Relaxed crystal structures

KTiTaO5 (C2/m), relaxed in r2SCAN:
{"group": "C2/m", "cell": {"a": 18.741, "b": 3.788, "c": 6.442, "beta": 92.63}, "sites": [["K", "4i", 0.9415, 0, 0.2916], ["Ta", "4i", 0.3583, 0, 0.7409], ["Ti", "4i", 0.2839, 0, 0.1856], ["O", "4i", 0.4511, 0, 0.6887], ["O", "4i", 0.3684, 0, 0.0496], ["O", "4i", 0.3223, 0, 0.4432], ["O", "4i", 0.2409, 0, 0.8528], ["O", "4i", 0.1714, 0, 0.2524]]}

CsTiTaO5 (C2/m), relaxed in r2SCAN:
{"group": "C2/m", "cell": {"a": 20.297, "b": 3.823, "c": 6.474, "beta": 90.32}, "sites": [["Cs", "4i", 0.9434, 0, 0.2729], ["Ta", "4i", 0.3484, 0, 0.7274], ["Ti", "4i", 0.281, 0, 0.1819], ["O", "4i", 0.4348, 0, 0.6718], ["O", "4i", 0.3578, 0, 0.0332], ["O", "4i", 0.3165, 0, 0.4346], ["O", "4i", 0.2414, 0, 0.8528], ["O", "4i", 0.1778, 0, 0.2621]]}

KTaO2(TeO3) (P21/m), relaxed in r2SCAN:
{"group": "P2_1/m", "cell": {"a": 3.905, "b": 7.601, "c": 8.932, "beta": 88.05}, "sites": [["K", "2e", 0.5026, 0.75, 0.2809], ["Te", "2e", 0.2045, 0.25, 0.3191], ["Ta", "2a", 0, 0, 0], ["O", "2b", 0.5, 0, 0], ["O", "2e", 0.0068, 0.25, 0.9457], ["O", "4f", -0.0215, 0.0609, 0.2216], ["O", "2e", 0.9661, 0.25, 0.4971]]}

KTaO2(TeO3) (C2/m), relaxed in r2SCAN:
{"group": "C2/m", "cell": {"a": 7.696, "b": 7.573, "c": 9.184, "beta": 88.55}, "sites": [["K", "4i", 0.9322, 0, 0.2901], ["Te", "4i", 0.387, 0, 0.3029], ["Ta", "4e", 0.25, 0.25, 0], ["O", "4g", 0, 0.2121, 0], ["O", "4i", 0.7141, 0, 0.0514], ["O", "8j", 0.2566, 0.1856, 0.2154], ["O", "4i", 0.2721, 0, 0.4774]]}

AgTaO2(TeO3) (C2/m), relaxed in r2SCAN:
{"group": "C2/m", "cell": {"a": 7.632, "b": 7.517, "c": 8.337, "beta": 84.9}, "sites": [["Ag", "4i", 0.9453, 0, 0.3206], ["Te", "4i", 0.3783, 0, 0.3095], ["Ta", "4e", 0.25, 0.25, 0], ["O", "4g", 0, 0.2977, 0], ["O", "4i", 0.7868, 0, 0.0613], ["O", "8j", 0.2207, 0.1773, 0.237], ["O", "4i", 0.2992, 0, 0.5222]]}

NaTaO2(TeO3) (C2/m), relaxed in r2SCAN:
{"group": "C2/m", "cell": {"a": 7.717, "b": 7.506, "c": 8.696, "beta": 80.84}, "sites": [["Na", "4i", 0.9252, 0, 0.2437], ["Te", "4i", 0.3409, 0, 0.3245], ["Ta", "4e", 0.25, 0.25, 0], ["O", "4g", 0, 0.206, 0], ["O", "4i", 0.7039, 0, 0.0584], ["O", "8j", 0.2209, 0.1829, 0.2281], ["O", "4i", 0.2093, 0, 0.5142]]}

CsTaVO5 (C2/m), relaxed in r2SCAN:
{"group": "C2/m", "cell": {"a": 19.868, "b": 3.859, "c": 6.46, "beta": 88.08}, "sites": [["Cs", "4i", 0.9409, 0, 0.2767], ["V", "4i", 0.3543, 0, 0.7365], ["Ta", "4i", 0.2765, 0, 0.2044], ["O", "4i", 0.4346, 0, 0.6733], ["O", "4i", 0.3562, 0, 0.0366], ["O", "4i", 0.3162, 0, 0.4534], ["O", "4i", 0.2411, 0, 0.8488], ["O", "4i", 0.1751, 0, 0.254]]}

KTiTaO5 (P21/m), relaxed in r2SCAN:
{"group": "P2_1/m", "cell": {"a": 9.848, "b": 3.817, "c": 6.38, "beta": 91.69}, "sites": [["K", "2e", 0.3552, 0.75, 0.3151], ["Ta", "2e", 0.2062, 0.25, 0.7403], ["Ti", "2e", 0.0617, 0.25, 0.1853], ["O", "2e", 0.3789, 0.25, 0.663], ["O", "2e", 0.2265, 0.25, 0.0497], ["O", "2e", 0.1305, 0.25, 0.4443], ["O", "2e", 0.9835, 0.25, 0.8537], ["O", "2e", 0.8483, 0.25, 0.2535]]}

KTiTaO5 (P21/m), relaxed in r2SCAN:
{"group": "P2_1/m", "cell": {"a": 9.831, "b": 3.832, "c": 6.458, "beta": 88.82}, "sites": [["K", "2e", 0.3597, 0.75, 0.3295], ["Ti", "2e", 0.2142, 0.25, 0.7463], ["Ta", "2e", 0.0561, 0.25, 0.2036], ["O", "2e", 0.3756, 0.25, 0.6543], ["O", "2e", 0.2224, 0.25, 0.0485], ["O", "2e", 0.1285, 0.25, 0.4572], ["O", "2e", 0.9798, 0.25, 0.8557], ["O", "2e", 0.8486, 0.25, 0.2516]]}

NaTiTaO5 (P21/m), relaxed in r2SCAN:
{"group": "P2_1/m", "cell": {"a": 9.178, "b": 3.795, "c": 6.333, "beta": 94.88}, "sites": [["Na", "2e", 0.348, 0.75, 0.3001], ["Ta", "2e", 0.2266, 0.25, 0.7583], ["Ti", "2e", 0.0643, 0.25, 0.1913], ["O", "2e", 0.411, 0.25, 0.6947], ["O", "2e", 0.2444, 0.25, 0.0738], ["O", "2e", 0.1409, 0.25, 0.4568], ["O", "2e", 0.9824, 0.25, 0.8521], ["O", "2e", 0.8349, 0.25, 0.2376]]}
